Relaxed point defects in Mg2P3Br (C2/c)

Each is one defect in a periodic cell, named by the atoms that it adds and removes. Nearby atoms may have rearranged, and its site needn't be the most stable one. Unless it was free, the lattice is the bulk crystal's, which may come from another functional.

One Mg vacancy (Br8Mg15P24, charge -2), loosely relaxed in r2SCAN:
47
Lattice="6.6131 0 7.6255 1.4042 9.0184 -7.5932 -1.4042 9.0184 7.5932" pbc="T T T"
P 1.069 10.788 -5.697
P 1.675 9.395 -4.12
Mg 2.514 5.928 -1.925
Br 4.381 7.792 -1.882
Mg 2.143 10.327 -1.766
P 1.038 8.52 -0.293
P 3.018 13.962 0.307
P 3.036 4.943 0.358
P 7.035 9.396 0.358
Mg 1.784 3.21 1.794
Mg 5.749 7.629 1.833
Mg 1.862 12.131 1.822
Br 3.758 10.367 1.896
P -0.32 10.768 1.931
P 3.686 15.352 1.903
P 3.592 6.316 1.978
Mg 5.615 12.318 1.995
Mg 1.481 16.665 1.975
P 4.34 4.86 3.45
P 0.3 9.348 3.474
P 4.255 13.945 3.494
P 2.348 4.132 4.113
P 6.309 8.639 4.114
P 2.285 13.175 4.133
Mg 1.19 5.982 5.515
Mg 5.1 1.384 5.65
P 2.908 2.713 5.693
P 6.959 7.25 5.689
Mg 0.737 10.409 5.719
Mg 5.123 10.361 5.664
P 2.938 11.757 5.687
Br 6.951 12.269 5.723
Br 6.928 3.286 5.803
Mg 4.816 5.856 5.753
Br 3.028 7.806 5.787
Mg 4.788 14.9 5.805
P 3.561 4.129 7.243
P -0.427 8.632 7.257
P 3.571 13.141 7.284
P 5.708 9.358 7.957
Br 6.109 5.453 9.53
Mg 4.627 7.55 9.467
Br 2.199 10.278 9.467
Br 6.262 14.786 9.481
Mg 4.093 12.087 9.568
P 4.912 8.663 11.754
P 5.554 7.236 13.299

One Mg vacancy (Br8Mg15P24, charge -1, atomic moments summing to 0.5 μB), relaxed in r2SCAN:
47
Lattice="6.6131 0 7.6255 1.4042 9.0184 -7.5932 -1.4042 9.0184 7.5932" pbc="T T T"
P 1.089 10.772 -5.713
P 1.686 9.387 -4.125
Mg 2.534 5.939 -1.927
Br 4.411 7.802 -1.911
Mg 2.142 10.323 -1.771
P 1.052 8.517 -0.259
P 3.027 13.945 0.296
P 3.033 4.957 0.362
P 7.028 9.375 0.353
Mg 1.793 3.21 1.797
Mg 5.726 7.626 1.847
P -0.323 10.818 1.835
Mg 1.924 12.119 1.797
Br 3.785 10.346 1.939
P 3.651 15.333 1.904
P 3.568 6.324 1.995
Mg 5.641 12.316 2.002
Mg 1.442 16.622 1.986
P 4.334 4.861 3.452
P 4.244 13.931 3.487
P 0.16 9.602 3.565
P 2.355 4.108 4.111
P 6.322 8.63 4.128
P 2.272 13.165 4.127
Mg 1.216 5.939 5.517
Mg 5.125 10.361 5.646
Mg 5.089 1.378 5.662
P 2.914 2.696 5.692
Mg 4.826 5.847 5.746
P -1.017 7.225 5.655
P 6.965 7.252 5.711
P 2.959 11.772 5.69
Br 6.947 12.261 5.726
Br 6.934 3.258 5.814
Br 3.014 7.81 5.76
Mg 4.807 14.901 5.791
Mg 0.804 10.452 5.944
P 3.571 4.115 7.242
P -0.433 8.607 7.259
P 3.572 13.175 7.268
P 5.699 9.327 7.953
Mg 4.544 7.508 9.379
Br 2.231 10.277 9.413
Mg 4.062 12.14 9.538
Br 6.23 14.768 9.461
Br 6.092 5.475 9.562
P 4.932 8.62 11.706

One P vacancy (Br8Mg16P23, charge +1), relaxed in r2SCAN:
47
Lattice="6.6131 0 7.6255 1.4042 9.0184 -7.5932 -1.4042 9.0184 7.5932" pbc="T T T"
P 0.453 7.525 -2.28
Mg 2.495 5.917 -1.968
Br 0.44 3.278 -1.88
Br 4.308 7.823 -1.95
Br 0.576 12.265 -1.646
Mg 2.459 10.524 -0.944
P 0.934 8.578 -0.42
P 2.914 4.8 0.343
P 3.138 13.959 0.338
P 7.001 9.365 0.428
Br 3.455 10.329 1.595
Mg 5.779 7.556 1.773
Mg 1.646 12.362 1.835
Mg 1.688 16.597 1.783
Br -0.347 5.637 1.934
P 3.613 6.218 1.874
Mg 1.436 7.554 1.919
Mg 5.485 12.084 1.922
Mg 1.613 3.003 1.984
Br -0.234 14.859 2.025
P 3.793 15.277 1.956
P 7.432 10.39 2.339
P 0.278 9.362 3.418
P 4.255 4.838 3.456
P 4.338 13.839 3.524
P 6.289 9.018 3.843
P 2.335 13.161 4.147
P 2.302 4.106 4.164
Mg 1.136 5.921 5.624
Mg 4.861 6.043 5.628
Br 2.943 7.82 5.627
Mg 5.247 10.55 5.629
Mg 5.232 1.426 5.685
P 3.048 2.751 5.713
Mg 0.831 10.337 5.731
P 2.976 11.722 5.67
Mg 4.701 14.923 5.812
P 3.701 4.198 7.241
P -0.468 8.63 7.24
P 3.5 13.105 7.3
P 5.604 9.398 7.894
Mg 4.512 7.618 9.433
Br 2.032 10.133 9.531
P 6.208 10.778 9.508
Mg 3.934 11.993 9.578
P 4.917 8.637 11.739
P 5.517 7.211 13.303

One P vacancy (Br8Mg16P23, charge +3), relaxed in r2SCAN:
47
Lattice="6.6131 0 7.6255 1.4042 9.0184 -7.5932 -1.4042 9.0184 7.5932" pbc="T T T"
P 1.225 8.882 -4.779
P 0.518 7.286 -1.969
Mg 2.809 6.089 -1.931
Br 4.744 7.841 -1.406
Mg 2.213 10.685 -0.91
P 0.954 8.589 -0.278
P 3.026 4.932 0.321
P 3.102 13.903 0.36
P 7.302 9.794 0.992
Mg 5.605 7.726 1.236
Br 3.547 10.231 1.671
Mg 1.556 16.278 1.727
Mg 5.404 12.051 1.823
Mg 1.958 3.276 1.916
P 3.635 6.302 1.946
P -0.353 10.764 1.917
Mg 1.685 12.318 1.928
Mg 1.415 7.514 2.011
P 3.784 15.207 1.999
P 4.252 4.906 3.511
P 0.315 9.36 3.468
P 4.402 13.781 3.544
P 2.237 4.244 4.192
P 6.272 8.664 4.191
P 2.369 13.226 4.166
Mg 4.818 1.389 4.842
Br 6.656 3.188 5.577
P 2.854 2.752 5.68
Mg 1.242 6.123 5.733
Mg 0.59 10.529 5.717
P 2.808 11.739 5.711
Br 6.922 12.223 5.709
Mg 4.952 5.852 5.782
P -1.036 7.38 5.831
Mg 4.967 10.43 5.751
Br 3.17 7.82 5.875
Mg 5.134 14.602 5.923
P 3.624 4.115 7.208
P 3.534 13.063 7.287
P -0.41 8.835 7.382
P 5.602 9.374 7.976
Br 6.109 14.695 9.083
Br 6.276 5.556 9.389
Mg 4.513 7.517 9.408
Mg 4.124 12.196 9.6
Br 2.194 10.268 9.841
P 4.977 8.539 11.719

One P vacancy (Br8Mg16P23, charge -1), relaxed in r2SCAN:
47
Lattice="6.6131 0 7.6255 1.4042 9.0184 -7.5932 -1.4042 9.0184 7.5932" pbc="T T T"
P 1.139 10.798 -5.68
Br 4.177 7.821 -2.15
Mg 2.454 5.725 -1.957
Mg 2.084 10.147 -2.01
Br 0.469 12.296 -2.017
Br 0.472 3.267 -1.918
P 0.389 7.151 -1.848
P 1.028 8.518 -0.247
P 3.153 4.894 0.35
P 7.016 9.489 0.345
P 2.916 13.941 0.354
Mg 1.836 3.088 1.727
Mg 1.948 12.058 1.839
P -0.273 10.786 1.863
Mg 5.73 12.29 1.947
P 3.458 15.397 1.934
P 3.704 6.31 1.959
Mg 1.42 7.512 2.046
Mg 5.84 7.878 2.005
Br 3.869 10.238 2.137
Mg 1.068 16.902 2.236
P 4.267 13.978 3.425
P 4.31 4.897 3.529
P 0.289 9.381 3.461
P 2.319 4.118 4.065
P 7.112 8.699 4.12
P 2.37 13.078 4.139
Mg 5.376 10.311 5.419
Mg 5.161 1.474 5.646
Mg 1.048 5.824 5.6
P 2.875 2.698 5.655
Br 2.907 7.777 5.688
P 3.097 11.688 5.684
Mg 4.707 14.99 5.723
Mg 4.769 5.917 5.847
Mg 0.879 10.315 5.798
P 3.707 13.139 7.243
P 3.467 4.12 7.258
P -0.472 8.631 7.31
P 5.69 9.4 7.886
Mg 4.247 7.792 9.412
Br 6.064 5.784 9.48
Br 2.396 10.281 9.492
Br 6.149 14.746 9.539
Mg 4.216 12.242 9.594
P 4.915 8.679 11.752
P 5.515 7.252 13.312

One P vacancy (Br8Mg16P23, charge -3), loosely relaxed in r2SCAN:
47
Lattice="6.6131 0 7.6255 1.4042 9.0184 -7.5932 -1.4042 9.0184 7.5932" pbc="T T T"
Mg 1.668 11.096 -4.942
P 2.117 8.978 -3.624
Br 0.389 3.32 -2.093
Mg 2.662 6.278 -2.048
Br 0.663 12.25 -1.47
Br 4.74 7.891 -1.395
Mg 2.466 10.121 -1.396
P 0.853 8.472 -0.231
P 3.065 4.998 0.194
P 3.058 14.015 0.3
P 7.36 9.679 0.576
Br 3.409 10.345 1.577
Mg 1.65 12.37 1.733
Mg 5.909 7.848 1.802
P 3.685 6.288 1.871
P 3.648 15.417 1.862
Mg 1.462 16.797 1.889
Mg 1.416 7.533 2.055
Mg 5.577 12.084 2.1
P 4.152 4.763 3.399
P 0.253 9.466 3.408
P 4.275 14.013 3.424
P 2.194 3.905 4.047
P 2.298 13.306 4.078
P 6.574 8.593 4.207
Mg 5.424 10.622 5.318
Br 2.957 7.716 5.446
Mg 1.14 5.8 5.505
P -0.978 7.248 5.581
P 3.027 11.819 5.553
P 3.002 2.701 5.718
Mg 4.711 5.759 5.701
Mg 0.824 10.482 5.724
P 6.852 7.092 5.815
Mg 4.927 14.876 5.763
Mg 5.257 1.381 5.851
P -0.331 8.668 7.152
P 3.617 13.178 7.183
P 3.592 4.115 7.308
P 5.577 9.503 7.823
Br 2.267 10.067 9.326
Br 6.269 14.839 9.327
Mg 4.284 7.911 9.378
P 6.18 10.856 9.473
Mg 3.869 12.041 9.471
Br 6.069 5.854 9.605
P 4.919 8.698 11.734

One P vacancy (Br8Mg16P23, charge -2, atomic moments summing to 0.3 μB), loosely relaxed in r2SCAN:
47
Lattice="6.6131 0 7.6255 1.4042 9.0184 -7.5932 -1.4042 9.0184 7.5932" pbc="T T T"
P 2.099 9.039 -3.693
Mg 2.667 6.241 -2.023
Br 0.531 12.254 -1.657
Mg 2.369 10.195 -1.487
Br 4.729 7.865 -1.42
P 0.846 8.513 -0.239
P 3.028 4.983 0.224
P 3.041 13.982 0.299
P 7.305 9.805 0.619
Br 3.511 10.312 1.648
Mg 5.872 7.885 1.768
Mg 1.715 12.295 1.783
P 3.678 6.31 1.86
Mg 5.665 12.018 1.873
P 3.683 15.345 1.889
Mg 1.461 16.674 1.926
Mg 1.441 7.563 2.048
Mg 0.885 2.074 2.433
P 4.15 4.809 3.404
P 0.245 9.458 3.434
P 4.342 13.899 3.413
P 2.193 3.963 4.034
P 2.342 13.267 4.089
P 6.556 8.669 4.159
Br 6.983 3.344 5.526
Mg 1.109 5.841 5.521
Br 2.933 7.755 5.491
Mg 5.277 10.493 5.526
P -1.017 7.283 5.646
P 2.986 11.79 5.602
P 2.969 2.71 5.684
Mg 4.716 5.829 5.681
Mg 5.228 1.409 5.831
P 6.859 7.172 5.762
Mg 0.779 10.486 5.752
Mg 4.926 14.826 5.769
P 3.573 4.14 7.242
P -0.389 8.711 7.227
P 3.581 13.166 7.21
P 5.547 9.457 7.913
Br 6.213 14.847 9.333
Mg 4.389 7.734 9.444
Br 2.086 10.212 9.356
P 6.176 10.856 9.505
Mg 3.876 12.075 9.507
Br 6.155 5.779 9.629
P 4.902 8.699 11.755

One interstitial Mg atom (Br8Mg17P24, charge +2), relaxed in r2SCAN:
49
Lattice="6.6131 0 7.6255 1.4042 9.0184 -7.5932 -1.4042 9.0184 7.5932" pbc="T T T"
P 1.084 10.817 -5.624
P 1.697 9.426 -4.037
Mg 2.618 6.007 -1.965
Br 0.358 12.343 -1.798
Br 4.468 7.858 -1.742
Mg 2.16 10.412 -1.71
P 0.827 8.621 -0.332
P 3.055 4.927 0.308
P 3.051 13.968 0.31
P 7.237 9.397 0.412
Mg 1.722 3.287 1.787
Mg 5.873 7.632 1.8
Br 3.567 10.266 1.785
Mg 1.749 12.207 1.764
Br -0.162 5.644 1.938
P 3.708 6.296 1.903
Mg 1.594 7.71 1.942
P 3.643 15.384 1.889
Mg 5.443 12.087 1.997
Mg 1.327 16.604 2.096
P 0.281 9.412 3.424
P 4.312 4.894 3.475
P 4.353 13.986 3.471
P 2.364 4.084 4.121
P 6.322 8.644 4.116
P 2.349 13.238 4.075
Mg 1.093 5.771 5.523
Br 3.017 7.737 5.543
Mg 5.184 10.447 5.601
Mg 0.702 10.602 5.611
P 2.977 11.79 5.617
Mg 5.091 1.34 5.717
P 2.946 2.72 5.734
P 6.967 7.234 5.673
P -0.951 7.259 5.728
Br 6.868 3.338 5.757
Mg 4.953 5.709 5.791
Mg 4.854 14.935 5.855
P -0.211 8.674 7.244
P 3.59 13.14 7.245
P 3.594 4.126 7.301
Mg 2.453 8.5 7.87
P 5.456 9.356 7.966
Br 6.262 14.694 9.41
P 6.189 10.772 9.497
Br 2.209 10.313 9.625
Mg 4.117 12.224 9.58
Mg 4.691 7.42 9.677
P 4.967 8.65 11.825

One interstitial Mg atom (Br8Mg17P24, charge +1, atomic moments summing to 0.4 μB), loosely relaxed in r2SCAN:
49
Lattice="6.6131 0 7.6255 1.4042 9.0184 -7.5932 -1.4042 9.0184 7.5932" pbc="T T T"
P 1.045 10.821 -5.635
P 1.7 9.422 -4.071
Mg 2.618 5.961 -1.973
P 0.377 7.23 -1.937
Br 4.461 7.814 -1.766
Mg 2.187 10.403 -1.741
Br 0.381 12.325 -1.746
P 0.915 8.617 -0.33
P 3.046 4.894 0.317
P 3.077 14.014 0.33
P 7.078 9.43 0.406
Mg 1.736 3.239 1.814
Mg 5.851 7.64 1.824
Br 3.548 10.271 1.783
Mg 1.759 12.241 1.768
Br -0.333 14.734 1.821
P 3.701 6.275 1.9
P 3.717 15.426 1.895
Br -0.177 5.681 1.965
Mg 1.597 7.712 1.983
Mg 5.423 12.093 2.009
Mg 1.419 16.626 2.059
P 0.283 9.425 3.446
P 4.307 4.873 3.468
P 4.337 13.911 3.508
P 2.348 4.103 4.133
P 6.339 8.643 4.137
P 2.349 13.181 4.102
Br 3.077 7.72 5.308
Mg 1.127 5.839 5.553
Mg 5.186 10.446 5.614
Mg 5.081 1.349 5.683
P 2.949 2.741 5.736
Br 6.866 3.336 5.732
P -0.973 7.265 5.739
Mg 0.669 10.553 5.681
P 2.946 11.726 5.671
Mg 4.933 5.745 5.77
Mg 4.861 14.883 5.837
P 3.605 4.147 7.302
P -0.324 8.689 7.297
P 3.581 13.102 7.264
Mg 2.448 8.593 7.701
P 5.542 9.361 7.957
P 6.215 10.79 9.508
Mg 4.659 7.476 9.607
Mg 4.096 12.176 9.59
Br 2.202 10.313 9.718
P 4.961 8.644 11.811

One interstitial P atom (Br8Mg16P25, charge +1), loosely relaxed in r2SCAN:
49
Lattice="6.6131 0 7.6255 1.4042 9.0184 -7.5932 -1.4042 9.0184 7.5932" pbc="T T T"
P 1.648 9.421 -4.179
P 0.396 7.216 -2.01
Mg 2.633 5.99 -1.884
Mg 1.982 10.429 -1.881
Br 0.353 3.291 -1.631
Br 4.474 7.77 -1.559
P 1.044 8.563 -0.386
P 2.852 13.979 0.288
P 6.935 9.513 0.361
P 3.071 4.884 0.454
Mg 1.875 2.879 1.452
Mg 5.532 7.904 1.809
Mg 1.928 12.162 1.845
Mg 0.786 7.426 1.869
P -0.162 10.797 1.855
P 7.646 10.875 1.921
P 3.43 15.334 1.94
Mg 1.192 16.552 1.929
Br 3.735 10.246 2.03
Mg 5.477 12.266 1.958
P 3.731 6.012 2.28
P 1.9 5.764 3.476
P 0.257 9.363 3.459
P 4.176 13.959 3.465
P 4.719 4.52 3.576
P 2.69 3.688 3.759
P 6.309 8.656 4.132
P 2.222 13.191 4.153
Br 6.856 12.358 5.55
Mg 5.075 1.418 5.629
Mg 5.065 10.417 5.604
P 2.77 2.66 5.686
Mg 0.705 10.384 5.74
P 2.855 11.752 5.685
Mg 1.215 6.441 5.823
Mg 4.855 14.837 5.81
Mg 4.941 5.75 5.982
Br 3.261 7.91 6.237
P 3.375 4.101 7.178
P -0.566 8.675 7.235
P 3.576 13.106 7.249
P 5.756 9.462 7.918
Br 5.609 5.765 8.834
Mg 4.019 7.905 9.179
Br 2.391 10.097 9.19
Br 5.885 14.869 9.232
Mg 4.275 11.982 9.407
P 4.829 8.705 11.63
P 5.478 7.328 13.228

One interstitial P atom (Br8Mg16P25, charge +3), loosely relaxed in r2SCAN:
49
Lattice="6.6131 0 7.6255 1.4042 9.0184 -7.5932 -1.4042 9.0184 7.5932" pbc="T T T"
P 1.603 9.633 -3.943
Br 4.18 7.74 -2.24
Mg 2.269 5.704 -2.042
Br 0.536 3.235 -1.558
Mg 2.285 10.449 -1.552
Br 0.541 12.457 -1.519
P 0.947 8.63 -0.289
P 3.059 4.951 0.295
P 3.057 14.128 0.393
P 7.192 9.241 0.46
Br 3.393 10.45 1.47
Mg 1.727 3.195 1.631
P 3.787 6.307 1.847
Mg 1.516 12.357 1.782
P 7.629 10.798 1.939
Mg 5.383 12.091 1.854
Mg 6.063 7.45 1.975
Mg 1.745 7.858 2.049
P 4.037 15.167 2.037
Br -0.127 5.758 2.172
Br 0.115 14.904 2.365
Mg 1.866 16.936 2.857
P 4.35 4.893 3.438
P 0.224 9.482 3.437
P 4.279 13.743 3.649
P 2.422 3.981 3.995
P 6.288 8.698 4.18
P 2.303 13.006 4.165
Mg 0.724 5.683 4.748
Br 2.623 7.686 5.029
Mg 4.624 6.112 5.649
P 3.03 2.774 5.69
Mg 0.937 10.352 5.704
Mg 5.323 10.551 5.651
P 3.073 11.681 5.734
Mg 5.248 1.458 5.757
P 6.866 7.286 5.762
Mg 4.633 14.943 5.888
P -0.343 8.5 7.121
P 3.548 4.319 7.176
P 3.592 13.119 7.312
P 1.517 7.395 7.941
P 5.603 9.447 7.926
Br 2.048 10.188 9.377
Mg 4.713 7.663 9.464
P 6.108 10.85 9.541
Mg 3.91 12.047 9.602
P 4.878 8.709 11.776
P 5.437 7.167 13.225

One interstitial P atom (Br8Mg16P25, charge -1), loosely relaxed in r2SCAN:
49
Lattice="6.6131 0 7.6255 1.4042 9.0184 -7.5932 -1.4042 9.0184 7.5932" pbc="T T T"
P 1.274 9.839 -3.844
P 3.02 8.656 -3.603
Mg 2.688 6.439 -2.192
Mg 2.298 10.281 -1.636
Br 4.895 7.658 -1.135
P 0.853 8.603 -0.354
P 2.928 5 0.228
P 3.074 13.874 0.294
P 7.114 9.419 0.423
Mg 1.86 3.137 1.734
Mg 5.718 7.655 1.684
Br 3.562 10.276 1.764
Mg 1.759 12.229 1.824
P 3.742 15.247 1.846
P 3.574 6.279 1.918
P 7.634 10.908 1.911
Mg 5.411 12.149 1.923
Mg 1.547 16.478 1.879
Mg 1.403 7.609 1.957
P 4.217 4.859 3.448
P 0.252 9.399 3.449
P 4.297 13.896 3.489
P 2.279 4.031 4.098
P 6.039 8.667 4.11
P 2.27 13.278 4.115
Mg 1.148 5.85 5.577
P -0.988 7.228 5.649
P 6.812 7.274 5.641
Mg 5.077 1.255 5.673
P 2.953 2.668 5.678
Br 6.868 3.209 5.681
Mg 4.722 5.886 5.738
Mg 5.056 10.491 5.665
P 2.844 11.807 5.651
Br 2.892 7.759 5.751
Mg 0.719 10.419 5.76
Mg 5.047 14.644 5.89
Br 6.808 12.464 6.092
P 3.612 4.095 7.208
P -0.372 8.606 7.252
P 3.468 13.153 7.253
P 5.558 9.443 7.954
Br 2.283 10.301 9.155
Mg 4.419 7.65 9.41
Br 6.17 14.757 9.352
Br 6.209 5.74 9.529
P 6.227 10.821 9.536
Mg 4.041 12.155 9.538
P 4.912 8.601 11.73

One interstitial P atom (Br8Mg16P25, charge -3), loosely relaxed in r2SCAN:
49
Lattice="6.6131 0 7.6255 1.4042 9.0184 -7.5932 -1.4042 9.0184 7.5932" pbc="T T T"
P 1.651 9.391 -4.125
Mg 2.463 5.827 -1.965
Br 4.233 7.784 -1.878
Mg 2.154 10.356 -1.809
Br 0.369 3.211 -1.732
P 0.983 8.562 -0.317
P 2.945 4.867 0.368
P 6.812 9.301 0.404
P 2.925 13.997 0.353
Mg 2.091 2.73 1.715
Mg 1.89 12.119 1.816
Mg 1.859 17.233 1.773
P 3.493 6.327 1.936
Mg 5.733 7.556 1.926
P 7.635 10.733 1.891
P -0.252 10.761 1.898
P 3.608 15.37 1.915
Mg 1.187 7.492 2.014
Br 3.717 10.317 1.999
Mg 5.592 12.263 1.995
P 4.233 13.946 3.424
P 4.221 4.951 3.467
P 0.192 9.33 3.534
P 2.3 4.005 4.103
P 2.284 13.18 4.073
P 6.3 8.619 4.174
Br 2.884 7.693 5.457
Mg 1.073 5.766 5.556
Mg 5.048 10.423 5.644
P 2.872 11.768 5.63
Mg 5.177 1.313 5.7
P 6.91 7.197 5.721
Br 6.942 12.244 5.711
Mg 4.608 14.9 5.712
P 2.895 2.727 5.821
Mg 4.707 5.879 5.811
Mg 0.812 10.194 6.005
P -0.719 8.43 7.16
P 3.498 13.161 7.217
P 3.465 4.184 7.32
P 5.668 9.444 7.913
P 1.931 9.895 8.198
Mg 3.711 8.448 9.298
Br 6.153 5.567 9.475
Mg 4.378 12.475 9.537
Br 6.054 14.63 9.514
Br 3.158 10.708 10.892
P 4.824 8.435 11.744
P 5.443 6.964 13.231

One interstitial P atom (Br8Mg16P25, charge +2, atomic moments summing to 0.5 μB), loosely relaxed in r2SCAN:
49
Lattice="6.6131 0 7.6255 1.4042 9.0184 -7.5932 -1.4042 9.0184 7.5932" pbc="T T T"
P 1.656 9.416 -4.19
P 0.409 7.222 -2.006
Mg 2.649 6.008 -1.886
Mg 1.967 10.433 -1.892
Br 0.351 3.267 -1.659
Br 4.495 7.782 -1.572
P 1.042 8.573 -0.378
P 6.938 9.502 0.35
P 2.859 13.959 0.303
P 3.055 4.901 0.459
Mg 1.861 2.886 1.44
Mg 0.79 7.395 1.838
Mg 5.549 7.904 1.804
P -0.178 10.802 1.839
Mg 1.941 12.138 1.849
P 7.645 10.864 1.909
P 3.433 15.322 1.945
Mg 1.189 16.533 1.933
Mg 5.488 12.264 1.957
Br 3.749 10.247 2.055
P 3.753 6.028 2.27
P 1.94 5.839 3.498
P 0.226 9.408 3.467
P 4.175 13.956 3.475
P 4.697 4.525 3.582
P 2.654 3.722 3.744
P 6.321 8.658 4.137
P 2.227 13.186 4.157
Mg 5.066 10.428 5.59
Br 6.845 12.363 5.55
Mg 5.042 1.431 5.654
P 2.746 2.682 5.661
P 2.856 11.748 5.688
Mg 0.726 10.386 5.799
Mg 4.851 14.822 5.844
Mg 1.245 6.432 5.862
Mg 4.957 5.757 5.984
Br 3.266 7.927 6.261
P 3.379 4.103 7.16
P -0.552 8.669 7.236
P 3.553 13.104 7.253
P 5.738 9.459 7.909
Br 5.607 5.75 8.841
Mg 3.981 7.898 9.072
Br 2.376 10.095 9.238
Br 5.885 14.859 9.213
Mg 4.242 11.981 9.4
P 4.883 8.638 11.616
P 5.488 7.3 13.248

One interstitial P atom (Br8Mg16P25, charge -2, atomic moments summing to 0.5 μB), relaxed in r2SCAN:
49
Lattice="6.6131 0 7.6255 1.4042 9.0184 -7.5932 -1.4042 9.0184 7.5932" pbc="T T T"
P 1.611 9.397 -4.083
Br 0.368 3.219 -1.92
Mg 2.458 5.823 -1.923
Br 0.361 12.289 -1.904
Br 4.269 7.755 -1.838
Mg 2.154 10.371 -1.778
P 0.911 8.6 -0.295
P 2.952 13.948 0.34
P 2.987 4.831 0.391
P 6.997 9.372 0.359
Mg 2.026 2.763 1.752
Mg 1.944 12.088 1.83
P 3.529 6.32 1.935
Mg 5.704 7.704 1.852
Br 3.748 10.257 1.941
P -0.23 10.806 1.91
P 7.637 10.768 1.936
P 3.587 15.304 1.946
Mg 1.207 7.473 2.005
Mg 5.582 12.236 1.99
Mg 1.551 16.832 1.992
P 4.255 4.994 3.515
P 0.225 9.346 3.503
P 4.246 13.898 3.461
P 2.323 4.049 4.092
P 2.291 13.147 4.115
P 6.26 8.63 4.181
Br 2.913 7.723 5.523
Mg 5.133 1.321 5.576
Mg 1.087 5.806 5.552
Mg 5.117 10.456 5.627
P 6.899 7.219 5.736
P 2.933 11.758 5.67
Mg 4.686 14.872 5.749
P 2.923 2.722 5.76
Mg 4.72 5.904 5.863
Mg 0.828 10.298 5.889
P -0.489 8.439 7.231
P 3.504 4.143 7.304
P 3.552 13.132 7.283
P 5.608 9.509 7.946
P 1.426 9.619 8.247
Mg 3.635 8.371 9.257
Br 6.12 5.606 9.395
Br 6.123 14.766 9.573
Mg 4.489 12.578 9.673
Br 3.008 10.68 10.552
P 4.855 8.494 11.704
P 5.476 7.032 13.178

One interstitial Br atom (Br9Mg16P24, charge +1), relaxed in r2SCAN:
49
Lattice="6.6131 0 7.6255 1.4042 9.0184 -7.5932 -1.4042 9.0184 7.5932" pbc="T T T"
P 1.06 10.928 -5.697
P 1.687 9.496 -4.157
Mg 2.607 5.99 -2.018
P 0.409 7.282 -2.026
Br 4.447 7.805 -1.769
Mg 1.994 10.455 -1.82
P 1.002 8.607 -0.362
P 3.018 4.9 0.291
P 6.961 9.537 0.389
P 2.947 13.938 0.376
Mg 1.934 2.87 1.397
Mg 5.707 7.747 1.786
Mg 1.844 12.108 1.836
P 3.605 6.26 1.911
Mg 1.282 7.414 1.924
Br 3.708 10.274 1.903
P -0.286 10.759 1.865
Mg 5.463 12.226 1.923
P 3.581 15.315 1.965
Mg 1.366 16.652 1.973
P 0.264 9.31 3.418
P 4.389 4.927 3.487
P 4.296 13.925 3.499
P 2.699 3.632 3.781
Br 0.868 5.145 3.976
P 6.339 8.704 4.091
P 2.314 13.169 4.117
Mg 5.082 1.329 5.614
Br 6.854 3.294 5.629
Mg 0.684 10.441 5.647
Mg 5.053 10.382 5.62
P 2.858 2.645 5.699
P 2.88 11.741 5.68
Br 3.158 7.855 5.85
Mg 4.806 14.848 5.836
Mg 4.957 5.842 5.944
Br 6.786 12.29 5.982
Mg 1.083 6.474 6.111
P 3.463 4.133 7.166
P -0.533 8.756 7.253
P 3.554 13.112 7.259
P 5.667 9.409 7.907
Br 5.901 5.799 8.732
Mg 4.236 7.778 9.287
Br 2.418 10.13 9.267
Br 6.132 14.83 9.376
Mg 4.21 12.162 9.537
P 4.862 8.647 11.654
P 5.419 7.359 13.329

One interstitial Br atom (Br9Mg16P24, charge +3), relaxed in r2SCAN:
49
Lattice="6.6131 0 7.6255 1.4042 9.0184 -7.5932 -1.4042 9.0184 7.5932" pbc="T T T"
P 1.665 9.645 -4.106
Mg 2.415 5.829 -2.164
Br 4.172 7.811 -2.183
Br 0.56 3.203 -1.646
Mg 2.217 10.306 -1.638
Br 0.495 12.253 -1.311
P 0.947 8.534 -0.296
P 3.104 4.98 0.252
P 6.933 9.46 0.423
P 2.989 13.961 0.453
Mg 1.787 2.937 1.125
Br 3.672 10.337 1.556
Mg 1.756 12.074 1.715
Mg 5.423 12.3 1.797
P 3.637 6.293 1.914
Mg 5.786 7.679 1.881
P -0.351 10.737 1.915
P 7.612 10.938 1.897
Mg 1.251 7.308 1.982
P 3.601 15.351 2.005
Br -0.364 14.843 2.129
Mg 1.43 16.726 2.106
P 0.247 9.3 3.443
P 4.374 4.9 3.457
P 4.255 13.891 3.496
P 2.677 3.596 3.663
Br 0.833 5.044 3.936
P 6.372 8.767 4.137
P 2.332 13.035 4.075
P 2.94 2.659 5.624
P 6.949 7.292 5.636
Mg 5.234 1.46 5.706
Br 2.939 7.947 5.735
Mg 5.268 10.56 5.693
P 3.002 11.74 5.689
Mg 4.793 6.03 5.827
Mg 0.966 10.178 5.762
Mg 4.618 15.033 5.769
Mg 1.027 6.348 6.084
P 3.424 4.252 7.005
P 3.619 13.192 7.226
P -0.565 8.658 7.31
P 5.635 9.401 7.932
Br 5.813 5.775 8.771
Br 2.314 10.16 9.072
Mg 4.226 7.82 9.333
Mg 4.131 12.121 9.506
P 4.891 8.671 11.744
P 5.364 7.292 13.377
